Relaxed crystal structures

Sb (Fm-3m), no spin, relaxed in r2SCAN:
{"group": "Fm-3m", "cell": {"a": 4.773}, "sites": [["Sb", "4a", 0, 0, 0]]}

Bi (Fm-3m), no spin, relaxed in r2SCAN:
{"group": "Fm-3m", "cell": {"a": 5.003}, "sites": [["Bi", "4a", 0, 0, 0]]}

MgZr6Sn (P-6m2), relaxed in PBEsol:
{"group": "P-6m2", "cell": {"a": 6.242, "c": 5.118}, "sites": [["Mg", "1a", 0, 0, 0], ["Zr", "3j", 0.4971, 0.5029, 0], ["Zr", "3k", 0.8333, 0.1667, 0.5], ["Sn", "1d", "1/3", "2/3", 0.5]]}
